Relaxed structures from a DFT study of an extra O atom in amorphous Ir45Ta55

They can include metastable forms, forms that only their symmetry keeps from distorting, and reference structures, such as a clean host or a free molecule. Many lattices were held, and may come from another functional. Learned potentials proposed many of the starting structures, and made any amorphous part.

A cell of the glass with one added O atom (45 Ir, 1 O and 55 Ta atoms), relaxed in r2SCAN:
101
Lattice="11.7076 0.1298 0.325 0.1276 11.9783 -0.3581 0.3286 -0.3598 11.9622" pbc="T T T"
Ir 8.829 12.023 -0.065
Ta 1.405 1.611 0.369
Ta 4.212 6.868 0.537
Ir 3.86 9.647 0.586
Ta 10.177 2.493 0.743
Ta 8.812 7.48 0.73
Ta 6.226 11.273 0.733
Ta 11.574 6.589 0.799
Ir 5.04 3.72 1.077
Ir 11.404 11.849 1.177
Ir 9.508 5.049 1.511
Ir 0.428 3.886 1.566
Ta 1.414 9.126 1.662
Ta 4.271 1.308 1.796
Ta 6.114 8.471 1.774
Ta 7.261 2.227 1.856
Ta 6.841 5.521 1.915
Ir 1.936 6.409 1.88
Ir 2.162 11.793 2.087
Ir 10.475 8.636 2.401
Ta 8.442 10.215 2.438
Ir 4.33 5.585 2.835
Ta 2.592 3.683 3.01
Ta 9.299 0.792 3.066
Ta 0.328 1.595 3.065
Ir 3.733 8.167 3.104
Ta 4.301 10.656 3.055
Ta 9.889 3.436 3.512
Ir 7.871 7.685 3.491
Ta 10.295 6.303 3.749
Ta 5.642 3.478 3.824
Ta 11.278 10.942 3.833
Ir 0.637 7.876 3.89
Ta 6.286 0.473 4.058
Ir 3.617 1.652 4.252
Ir 7.918 5.026 4.282
Ir 2.05 10.037 4.34
Ir 0.378 3.903 4.596
Ta 2.409 6.19 4.674
Ta 5.681 6.659 4.652
Ir 7.94 2.342 4.85
Ta 6.754 9.565 4.947
Ir 9.796 8.844 5.08
Ir 8.715 11.523 5.054
Ta 1.574 0.474 5.386
Ir 4.576 11.337 5.466
Ta 10.525 1.439 5.839
Ta 4.05 8.742 5.824
Ta 3.495 4.009 5.912
Ta 11.538 6.366 6.143
Ir 5.483 2.071 6.225
Ta 9.567 4.172 6.32
Ta 8.418 6.765 6.439
Ir 1.526 8.296 6.379
Ta 6.456 4.476 6.544
Ta 11.468 10.538 6.63
Ir 4.398 6.223 6.987
Ir 2.387 10.77 7.039
Ta 0.838 3.459 7.063
Ir 6.791 11.572 7.088
Ir 3.085 1.629 7.249
Ta 8.652 9.692 7.231
Ta 7.884 1.918 7.366
Ir 6.266 8.586 7.497
Ir 0.433 0.822 7.803
Ta 1.9 6.149 7.841
Ir 10.619 8.196 7.76
Ir 9.525 0.129 8.294
Ta 4.679 10.553 8.259
Ir 10.691 5.495 8.407
Ir 10.269 2.781 8.495
Ir 3.386 8.334 8.584
Ir 6.438 6.226 8.717
Ta 5.322 1.448 8.918
Ta 3.236 3.593 8.912
Ta 8.142 4.465 8.877
Ta 0.924 9.332 8.862
O 7.048 2.666 9.136
Ta 2.404 0.412 9.52
Ta 8.569 7.536 9.469
Ta 7.313 10.921 9.63
Ir 9.833 9.933 9.69
Ir 3.967 5.96 9.794
Ir 1.14 5.102 10.09
Ta 0.472 2.576 10.2
Ir 11.158 7.374 10.314
Ta 8.731 1.66 10.417
Ta 5.706 4.003 10.419
Ta 5.502 8.567 10.427
Ta 11.309 0.002 10.658
Ir 4.648 11.342 10.688
Ta 10.143 4.7 10.828
Ta 2.124 7.619 10.867
Ir 3.87 2.058 11.138
Ta 2.126 10.414 11.238
Ir 6.971 6.425 11.411
Ir 6.429 1.16 11.563
Ir 8.08 9.13 11.591
Ir 7.926 3.648 11.842
Ta 2.82 4.296 11.876
Ta 11.089 9.325 11.962

A cell of the glass with one added O atom (45 Ir, 1 O and 55 Ta atoms), relaxed in r2SCAN:
101
Lattice="11.7852 0.1401 -0.0388 0.136 12.0174 -0.0466 -0.0385 -0.0461 11.847" pbc="T T T"
Ta 6.867 6.602 0.016
Ta 4.872 1.864 0.081
Ir 2.384 10.085 0.112
Ta 11.511 11.25 0.106
Ta 9.239 1.496 0.307
Ta 11.365 6.078 0.335
Ta 0.285 3.135 0.577
Ta 8.786 4.175 0.732
Ta 4.882 9.071 0.773
Ir 2.024 5.105 0.922
Ta 2.18 0.557 1.018
Ir 4.343 6.592 1.104
Ta 6.939 11.423 1.124
Ir 7.822 8.871 1.324
Ta 1.903 7.863 1.562
Ir 7.078 2.03 1.844
Ta 5.615 4.286 1.864
Ta 10.822 8.822 2.009
Ir 11.327 1.258 2.087
Ir 3.308 2.898 2.16
Ir 4.64 0.419 2.388
Ta 9.309 6.54 2.541
Ir 10.412 3.819 2.554
Ir 0.643 10.636 2.561
Ta 9.555 11.468 2.582
Ta 6.403 7.067 2.837
Ir 0.318 6.01 2.958
Ta 3.18 10.355 2.96
Ir 5.816 9.887 3.132
Ir 7.853 4.549 3.29
Ta 3.056 5.6 3.326
Ta 1.03 3.513 3.399
Ir 3.92 8.001 3.561
Ir 6.939 0.107 3.839
Ta 2.408 1.05 3.873
Ta 8.759 2.04 3.935
Ta 8.368 9.206 3.885
Ta 5.382 2.36 4.181
Ta 1.492 8.155 4.319
Ir 5.497 5.022 4.538
Ir 10.658 7.589 4.525
Ta 11.023 10.176 4.684
Ta 11.419 0.985 4.753
Ir 4.65 11.716 5.046
Ir 3.158 3.678 5.139
Ta 10.326 4.523 5.159
Ir 1.671 10.983 5.189
Ta 8.211 6.643 5.272
Ir 5.94 7.978 5.271
Ir 9.073 11.744 5.496
Ta 1.016 5.535 5.79
Ir 0.823 2.71 5.909
Ta 7.585 3.767 5.867
Ta 3.715 6.416 6.046
Ta 6.707 10.323 5.967
Ta 3.753 9.485 6.127
Ta 6.667 1.228 6.441
Ir 9.314 9.03 6.503
Ta 3.222 1.248 6.71
Ta 9.712 2.021 6.873
Ir 10.476 6.591 6.916
Ta 4.952 3.642 7.044
Ir 6.403 5.945 6.974
Ta 0.284 8.56 7.01
Ir 11.142 11.306 7.232
Ir 2.261 10.982 7.728
Ir 11.557 4.227 7.82
Ir 8.842 4.633 7.904
Ta 5.662 8.271 7.935
Ir 2.532 7.969 7.96
Ta 0.444 1.179 8.143
Ta 8.489 11.319 8.078
O 6.815 10.007 8.162
Ta 5.286 11.472 8.247
Ta 2.314 3.451 8.327
Ta 8.436 7.413 8.477
Ir 3.738 5.598 8.6
Ta 7.681 2.439 8.816
Ir 4.938 1.993 9.063
Ir 10.089 9.438 9.171
Ta 6.359 5.173 9.307
Ta 11.217 6.658 9.31
Ta 0.735 10.106 9.5
Ir 9.713 0.895 9.586
Ta 3.676 9.608 9.662
Ta 2.75 0.533 9.794
Ta 10.405 3.497 10.027
Ir 1.208 4.878 10.167
Ir 5.027 7.393 10.319
Ta 6.833 9.641 10.307
Ir 6.998 0.44 10.428
Ir 8.871 5.664 10.482
Ta 2.314 7.153 10.678
Ir 0.295 1.137 10.771
Ir 2.57 2.715 11.127
Ir 6.709 3.402 11.15
Ta 4.167 4.711 11.068
Ta 9.333 8.078 11.298
Ir 0.115 8.352 11.308
Ir 4.777 11.332 11.319
Ir 9.01 10.812 11.543

A cell of the glass with one added O atom (45 Ir, 1 O and 55 Ta atoms), relaxed in r2SCAN:
101
Lattice="11.7852 0.1401 -0.0388 0.136 12.0174 -0.0466 -0.0385 -0.0461 11.847" pbc="T T T"
Ta 9.007 1.507 0.014
Ta 6.765 6.5 -0.042
Ir 2.367 10.063 0.005
Ta 5.048 1.865 0.058
Ta 11.515 11.545 0.244
Ta 11.31 6.125 0.35
Ta 0.172 3.037 0.652
Ta 4.841 9.025 0.718
Ta 9.061 4.274 0.829
Ta 2.421 0.476 0.857
Ir 1.903 5.036 0.976
Ir 4.241 6.566 1.036
Ta 7.037 11.416 1.124
Ir 7.614 8.721 1.163
Ta 1.876 7.929 1.545
Ta 10.722 8.93 1.755
Ir 7.303 2.097 1.914
Ta 5.671 4.19 1.899
Ir 3.415 3.034 2.086
Ir 4.663 0.476 2.335
Ir 0.459 1.138 2.362
Ta 9.645 0.183 2.533
Ta 9.357 6.628 2.519
Ir 0.794 10.442 2.575
Ir 10.187 2.916 2.7
Ta 6.374 6.98 2.788
Ir 0.313 6.2 2.933
O 9.758 10.231 3.022
Ta 3.241 10.416 2.987
Ir 5.856 9.876 3.066
Ta 3.054 5.639 3.289
Ta 0.815 3.722 3.387
Ir 8.013 4.558 3.357
Ir 3.928 8.019 3.514
Ir 6.944 0.097 3.797
Ta 8.339 9.05 3.78
Ta 2.485 1.242 3.956
Ta 5.448 2.389 4.221
Ta 8.494 2.023 4.392
Ta 1.507 8.234 4.37
Ir 5.57 5.112 4.551
Ir 10.74 7.657 4.619
Ta 11.057 10.296 4.668
Ta 11.329 1.234 4.861
Ir 3.208 3.697 4.938
Ir 4.628 11.763 4.997
Ta 10.256 4.306 5.196
Ir 5.926 7.977 5.224
Ir 1.701 11.068 5.188
Ta 8.229 6.595 5.255
Ta 0.97 5.566 5.743
Ir 8.991 11.771 5.655
Ta 6.714 10.358 5.819
Ir 1.018 2.728 5.978
Ta 3.742 6.457 6.01
Ta 7.436 3.823 6.072
Ta 3.771 9.52 6.129
Ta 6.527 1.214 6.542
Ir 9.15 8.989 6.482
Ta 3.275 1.258 6.83
Ir 10.462 6.538 6.883
Ir 6.402 6.069 7.021
Ta 9.6 2.003 7.072
Ta 4.801 3.687 7.057
Ta 0.195 8.599 7.072
Ir 11.139 11.285 7.197
Ir 11.529 4.178 7.79
Ir 2.507 7.926 7.836
Ir 2.241 10.926 7.761
Ir 8.867 4.668 7.936
Ta 5.792 8.518 7.878
Ta 0.486 1.162 8.061
Ta 8.332 11.009 8.136
Ta 5.327 11.293 8.217
Ta 2.285 3.378 8.493
Ta 8.299 7.467 8.514
Ir 3.641 5.541 8.577
Ir 4.982 1.926 9.043
Ta 7.584 2.419 8.962
Ir 10.191 9.341 9.078
Ta 6.264 5.075 9.266
Ta 11.135 6.612 9.303
Ir 9.706 0.783 9.429
Ta 3.63 9.528 9.59
Ta 2.823 0.535 9.736
Ta 0.622 10.487 9.656
Ta 10.394 3.504 9.998
Ir 1.111 4.821 10.219
Ir 4.973 7.367 10.239
Ir 7.034 0.256 10.344
Ta 6.829 9.499 10.325
Ir 8.819 5.61 10.471
Ir 0.281 1.241 10.641
Ta 2.252 7.088 10.682
Ta 4.118 4.657 11.092
Ta 9.267 7.99 11.234
Ir 0.094 8.454 11.2
Ir 4.828 11.304 11.236
Ir 2.559 2.648 11.251
Ir 6.892 3.473 11.26
Ir 9.127 10.674 11.608

A cell of the glass after its guest was taken out (45 Ir and 55 Ta atoms), relaxed in r2SCAN:
100
Lattice="11.7852 0.1401 -0.0388 0.136 12.0174 -0.0466 -0.0385 -0.0461 11.847" pbc="T T T"
Ta 6.811 6.531 -0.023
Ir 2.393 10.069 0.016
Ta 9.052 1.483 0.062
Ta 5.05 1.874 0.089
Ta 11.31 6.132 0.333
Ta 11.525 11.487 0.253
Ta 0.171 3.055 0.627
Ta 4.842 9.027 0.721
Ta 2.421 0.489 0.845
Ta 9.086 4.256 0.828
Ir 1.916 5.035 0.956
Ir 4.262 6.563 1.038
Ir 7.676 8.786 1.227
Ta 7.026 11.411 1.165
Ta 1.859 7.915 1.528
Ir 7.295 2.097 1.942
Ta 5.689 4.215 1.919
Ta 10.702 8.947 1.87
Ir 3.421 3.038 2.093
Ir 0.411 1.11 2.304
Ir 4.647 0.468 2.352
Ta 9.317 6.621 2.522
Ir 0.721 10.429 2.558
Ta 9.712 11.976 2.582
Ir 10.157 2.837 2.697
Ta 6.372 7.049 2.8
Ir 0.295 6.182 2.915
Ta 3.204 10.41 2.982
Ir 5.806 9.87 3.083
Ta 3.039 5.62 3.283
Ta 0.785 3.694 3.371
Ir 8.029 4.579 3.357
Ir 3.885 8.012 3.48
Ta 8.448 9.282 3.726
Ir 7.047 12.081 3.775
Ta 2.445 1.234 3.935
Ta 5.4 2.368 4.247
Ta 8.477 2.003 4.379
Ta 1.503 8.222 4.369
Ir 5.574 5.094 4.539
Ir 10.709 7.7 4.564
Ta 11.032 10.285 4.642
Ta 11.308 1.209 4.831
Ir 3.193 3.705 4.97
Ir 4.601 11.747 5.008
Ta 10.226 4.306 5.167
Ir 5.851 7.95 5.218
Ir 1.693 11.073 5.169
Ta 8.207 6.705 5.282
Ir 9.007 11.714 5.568
Ta 0.938 5.561 5.712
Ta 6.706 10.308 5.813
Ir 0.982 2.719 5.955
Ta 3.725 6.42 6.024
Ta 7.453 3.83 6.063
Ta 3.764 9.491 6.138
Ta 6.549 1.197 6.535
Ir 9.17 9.002 6.481
Ta 3.283 1.275 6.817
Ir 10.464 6.537 6.84
Ta 9.603 1.988 7.048
Ir 6.409 6.061 7.02
Ta 4.84 3.67 7.076
Ta 0.178 8.606 7.065
Ir 11.146 11.312 7.195
Ir 2.242 10.937 7.74
Ir 11.532 4.185 7.784
Ir 2.484 7.92 7.844
Ta 5.823 8.519 7.897
Ir 8.87 4.671 7.95
Ta 0.483 1.184 8.077
Ta 8.326 11.082 8.097
Ta 5.346 11.306 8.223
Ta 2.304 3.412 8.451
Ta 8.334 7.49 8.511
Ir 3.695 5.56 8.586
Ta 7.588 2.378 8.932
Ir 4.968 1.937 9.107
Ir 10.17 9.394 9.09
Ta 6.327 5.073 9.284
Ta 11.129 6.609 9.275
Ir 9.723 0.784 9.444
Ta 3.643 9.52 9.58
Ta 0.646 10.449 9.63
Ta 2.822 0.527 9.722
Ta 10.383 3.498 9.99
Ir 1.111 4.812 10.204
Ir 5.012 7.384 10.254
Ta 6.849 9.52 10.335
Ir 7.048 0.275 10.398
Ir 8.848 5.641 10.493
Ta 2.268 7.077 10.649
Ir 0.294 1.198 10.673
Ta 4.156 4.661 11.089
Ir 2.581 2.658 11.214
Ir 0.135 8.435 11.192
Ir 4.834 11.313 11.238
Ir 6.913 3.443 11.254
Ta 9.311 8.044 11.255
Ir 9.12 10.707 11.658

A cell of the glass after its guest was taken out (45 Ir and 55 Ta atoms), relaxed in r2SCAN:
100
Lattice="11.7852 0.1401 -0.0388 0.136 12.0174 -0.0466 -0.0385 -0.0461 11.847" pbc="T T T"
Ta 6.855 6.622 -0.045
Ta 4.91 1.869 0.113
Ir 2.386 10.096 0.102
Ta 11.559 11.235 0.053
Ta 9.254 1.495 0.225
Ta 11.316 6.097 0.356
Ta 0.186 3.172 0.563
Ta 8.942 4.294 0.733
Ta 4.845 9.038 0.741
Ir 1.988 5.079 0.949
Ta 2.215 0.569 0.995
Ir 4.319 6.575 1.049
Ta 6.891 11.414 1.129
Ir 7.72 8.83 1.303
Ta 1.86 7.866 1.561
Ir 7.24 2.029 1.829
Ta 5.734 4.283 1.838
Ir 11.519 1.186 1.964
Ta 10.751 8.841 2.034
Ir 3.397 2.97 2.16
Ir 4.622 0.439 2.383
Ir 0.645 10.576 2.55
Ta 9.586 11.525 2.541
Ta 9.317 6.516 2.575
Ir 10.321 3.48 2.714
Ta 6.379 7.051 2.818
Ir 0.3 6.075 2.952
Ta 3.166 10.386 2.967
Ir 5.781 9.87 3.117
Ta 3.092 5.606 3.305
Ta 0.981 3.611 3.37
Ir 7.896 4.549 3.355
Ir 3.882 8.007 3.504
Ir 6.918 0.089 3.798
Ta 8.448 9.181 3.803
Ta 2.404 1.132 3.898
Ta 8.624 2.005 4.133
Ta 5.394 2.385 4.193
Ta 1.491 8.173 4.359
Ta 11.345 1.137 4.594
Ir 5.519 5.051 4.575
Ir 10.714 7.623 4.614
Ta 11.057 10.233 4.719
Ir 4.65 11.762 5.026
Ir 3.166 3.688 5.084
Ta 10.314 4.488 5.179
Ir 5.855 7.939 5.235
Ir 1.701 11.05 5.168
Ta 8.196 6.677 5.308
Ir 9.061 11.73 5.499
Ta 1.003 5.504 5.79
Ta 6.744 10.32 5.804
Ir 0.864 2.69 5.943
Ta 7.524 3.798 5.972
Ta 3.717 6.421 6.062
Ta 3.809 9.515 6.131
Ta 6.639 1.201 6.456
Ir 9.179 9.041 6.529
Ta 3.251 1.279 6.754
Ta 9.678 2.003 6.921
Ir 10.437 6.593 6.947
Ir 6.407 6.033 7.01
Ta 0.24 8.57 7.021
Ta 4.9 3.649 7.089
Ir 11.105 11.281 7.257
Ir 2.285 10.972 7.717
Ir 11.538 4.223 7.811
Ir 8.847 4.648 7.926
Ir 2.527 7.97 7.893
Ta 5.886 8.55 7.895
Ta 0.465 1.134 8.106
Ta 8.347 11.211 8.071
Ta 5.388 11.389 8.239
Ta 2.284 3.403 8.414
Ta 8.359 7.478 8.546
Ir 3.694 5.564 8.59
Ta 7.63 2.385 8.847
Ir 4.958 1.937 9.086
Ir 10.073 9.492 9.217
Ta 6.346 5.087 9.281
Ta 11.207 6.688 9.326
Ir 9.68 0.858 9.504
Ta 0.774 10.026 9.473
Ta 3.743 9.58 9.605
Ta 2.764 0.526 9.777
Ta 10.379 3.475 9.997
Ir 1.191 4.897 10.18
Ir 5.051 7.395 10.235
Ta 6.884 9.571 10.336
Ir 7.03 0.368 10.437
Ir 8.876 5.667 10.457
Ta 2.34 7.165 10.649
Ir 0.276 1.161 10.715
Ta 4.162 4.685 11.07
Ir 2.545 2.695 11.205
Ir 6.776 3.404 11.2
Ta 9.331 8.073 11.327
Ir 0.131 8.344 11.316
Ir 4.777 11.339 11.271
Ir 9.03 10.796 11.688

A cell of the glass with one added O atom (45 Ir, 1 O and 55 Ta atoms), relaxed in r2SCAN:
101
Lattice="11.9287 0.1536 0.0631 0.1543 11.9629 -0.0994 0.0635 -0.0999 11.8183" pbc="T T T"
Ir 4.956 5.491 0.109
Ir 10.8 10.306 0.153
Ir 7.119 2.294 0.384
Ta 11.652 0.778 0.551
Ir 9.083 6.791 0.824
Ta 4.407 1.583 0.875
Ta 4.859 10.146 0.935
Ta 1.643 2.528 1.013
Ir 11.017 3.383 1.132
Ir 1.222 5.334 1.135
Ta 3.522 7.364 1.143
Ir 6.317 7.838 1.099
Ta 8.185 9.716 1.106
Ir 6.834 11.884 1.609
Ir 2.627 11.895 1.671
Ir 1.075 8.013 1.774
Ta 6.595 4.668 1.933
Ta 3.569 4.413 2.088
Ta 8.837 2.13 2.185
Ta 0.541 10.453 2.194
Ir 9.88 11.698 2.406
Ir 10.336 8.823 2.482
Ir 9.079 4.758 2.703
Ta 11.155 6.331 2.832
Ir 5.686 2.375 2.948
Ir 3.182 9.41 2.906
Ir 0.159 1.242 3.094
Ta 8.11 7.482 3.099
Ta 5.142 6.984 3.225
Ta 0.618 3.821 3.404
Ir 6.369 9.606 3.422
Ta 4.831 11.752 3.47
Ta 3.011 2.127 3.581
Ta 2.187 6.464 3.628
Ir 7.358 0.334 4.209
Ta 2.199 11.571 4.426
Ir 7.846 2.951 4.531
Ta 0.414 8.493 4.452
Ta 9.029 10.123 4.518
Ta 5.078 4.382 4.601
Ir 7.423 5.612 4.741
Ir 11.602 11.141 4.71
Ta 9.888 1.308 4.976
Ir 9.92 7.618 5.109
Ir 2.466 4.505 5.249
Ta 9.792 4.51 5.188
O 4.875 7.209 5.273
Ta 3.949 9.058 5.386
Ta 6.813 7.941 5.641
Ta 5.345 1.745 5.768
Ir 11.774 2.987 5.766
Ta 11.956 5.96 5.778
Ta 6.512 10.893 5.944
Ir 2.578 1.952 6.083
Ir 1.626 9.905 6.319
Ir 1.972 7.176 6.425
Ir 3.972 11.436 6.418
Ta 0.514 0.508 6.936
Ir 7.807 1.428 6.865
Ta 7.026 4.054 6.863
Ir 10.06 11.537 6.917
Ir 8.502 9.223 7.099
Ir 4.407 3.871 7.245
Ta 4.568 6.594 7.208
Ta 11.218 9.186 7.229
Ta 9.265 6.64 7.432
Ta 1.448 3.762 7.782
Ir 10.847 4.61 7.882
Ta 10.097 2.14 7.955
Ta 5.541 9.408 8.051
Ir 5.665 0.33 8.305
Ir 6.9 7.222 8.413
Ta 3.221 1.338 8.492
Ta 2.69 8.704 8.451
Ta 8.191 11.266 8.644
Ta 0.2 6.744 8.691
Ir 2.773 5.732 8.815
Ir 1.778 11.191 8.789
Ir 8.09 4.602 9.094
Ta 5.49 4.744 9.438
Ta 11.117 11.544 9.36
Ta 7.458 2.191 9.485
Ta 0.588 1.883 9.684
Ta 9.42 8.79 9.802
Ir 0.307 9.019 9.77
Ir 9.968 6.154 10.001
Ir 4.221 10.561 10.002
Ir 4.955 2.261 10.202
Ta 4.68 7.844 10.333
Ir 6.999 9.293 10.544
Ir 9.93 2.035 10.617
Ta 2.906 3.803 10.657
Ta 11.933 4.621 10.838
Ta 7.346 6.547 10.849
Ta 6.303 11.756 10.775
Ta 2.016 6.881 10.909
Ir 2.487 0.751 11.031
Ta 8.976 11.895 11.43
Ta 2.208 9.887 11.474
Ta 8.914 4.19 11.772
Ta 11.349 7.64 11.802

A cell of the glass after its guest was taken out (45 Ir and 55 Ta atoms), relaxed in r2SCAN:
100
Lattice="11.9287 0.1536 0.0631 0.1543 11.9629 -0.0994 0.0635 -0.0999 11.8183" pbc="T T T"
Ta 8.853 4.357 0.03
Ir 4.94 5.502 -0.001
Ta 11.356 7.776 0.037
Ir 10.771 10.322 0.157
Ir 7.133 2.342 0.357
Ta 11.504 0.898 0.58
Ta 4.405 1.552 0.837
Ir 9.093 6.861 0.843
Ta 4.869 10.175 0.93
Ta 1.622 2.505 0.991
Ir 6.292 7.8 1.099
Ta 8.188 9.695 1.084
Ir 1.259 5.325 1.173
Ta 3.573 7.367 1.194
Ir 10.973 3.461 1.262
Ir 2.608 11.9 1.647
Ir 6.885 11.902 1.588
Ta 3.615 4.33 1.905
Ta 6.55 4.783 1.928
Ir 1.131 7.971 1.895
Ta 0.542 10.444 2.126
Ta 8.78 2.178 2.227
Ir 9.849 11.728 2.39
Ir 10.341 8.836 2.518
Ir 8.997 4.86 2.795
Ir 5.723 2.418 2.873
Ta 11.166 6.308 2.861
Ir 3.235 9.437 2.877
Ir 0.166 1.242 3.111
Ta 8.102 7.488 3.128
Ta 5.128 7.025 3.449
Ir 6.311 9.602 3.388
Ta 0.681 3.827 3.455
Ta 4.843 11.796 3.451
Ta 2.994 2.128 3.569
Ta 2.396 6.415 3.742
Ir 7.359 0.37 4.192
Ta 2.198 11.516 4.403
Ta 0.416 8.459 4.457
Ta 8.989 10.118 4.518
Ir 7.788 2.996 4.585
Ta 4.965 4.356 4.555
Ir 11.584 11.112 4.659
Ir 7.226 5.652 4.789
Ta 9.873 1.312 4.976
Ir 9.99 7.657 5.163
Ta 9.73 4.545 5.251
Ta 4.052 9.023 5.336
Ir 2.442 4.467 5.413
Ta 6.792 8.027 5.633
Ta 5.314 1.77 5.711
Ir 11.733 2.997 5.796
Ta 11.955 5.949 5.822
Ta 6.516 10.958 5.96
Ir 2.512 1.874 6.064
Ir 2.039 7.174 6.341
Ir 1.597 9.869 6.287
Ir 3.916 11.369 6.456
Ir 7.784 1.439 6.849
Ta 4.607 6.454 6.821
Ta 0.472 0.446 6.914
Ta 6.973 4.062 6.903
Ir 10.026 11.536 6.89
Ir 8.512 9.192 7.108
Ta 11.217 9.227 7.249
Ir 4.347 3.683 7.348
Ta 9.28 6.659 7.514
Ta 1.434 3.705 7.84
Ta 10.09 2.13 7.94
Ir 10.864 4.607 7.957
Ta 5.541 9.338 7.976
Ir 5.671 0.292 8.28
Ir 6.82 7.076 8.318
Ta 2.765 8.664 8.38
Ta 3.228 1.277 8.485
Ir 2.875 5.768 8.706
Ta 0.259 6.75 8.717
Ta 8.206 11.257 8.663
Ir 1.788 11.143 8.761
Ir 8.18 4.577 9.141
Ta 7.419 2.194 9.448
Ta 5.492 4.823 9.372
Ta 11.112 11.532 9.404
Ta 0.588 1.829 9.681
Ta 9.451 8.816 9.831
Ir 0.353 9.006 9.796
Ir 4.255 10.535 9.966
Ir 10.039 6.177 10.069
Ir 4.959 2.288 10.161
Ta 4.679 7.895 10.357
Ir 6.999 9.288 10.529
Ir 9.903 2.178 10.577
Ta 2.852 3.77 10.591
Ta 7.404 6.595 10.804
Ta 6.303 11.785 10.766
Ta 11.946 4.584 10.905
Ta 2.089 6.809 10.878
Ir 2.493 0.722 11.008
Ta 8.816 0.028 11.522
Ta 2.267 9.839 11.46
